Relaxed surfaces of Ti3Al2Zn2 (I4/mmm)

Miller indices refer to the conventional cell with roughly a = 2.8 Å, c = 27.6 Å. A slab's termination, or an adsorbate's site, needn't be the most stable one. Unless it was free, the lattice is the bulk crystal's, which may come from another functional.

A (001) slab (4 Al, 6 Ti and 4 Zn atoms), relaxed in r2SCAN:
14
Lattice="2.8215 0 0 0 2.8215 0 0 0 40.4025" pbc="T T F"
Zn 1.411 1.411 7.47
Ti 0 0 9.316
Al 1.411 1.411 11.322
Ti 0 0 13.34
Al 1.411 1.411 15.37
Ti 0 0 17.42
Zn 1.411 1.411 19.351
Zn 0 0 21.052
Ti 1.411 1.411 22.982
Al 0 0 25.032
Ti 1.411 1.411 27.062
Al 0 0 29.08
Ti 1.411 1.411 31.087
Zn 0 0 32.934
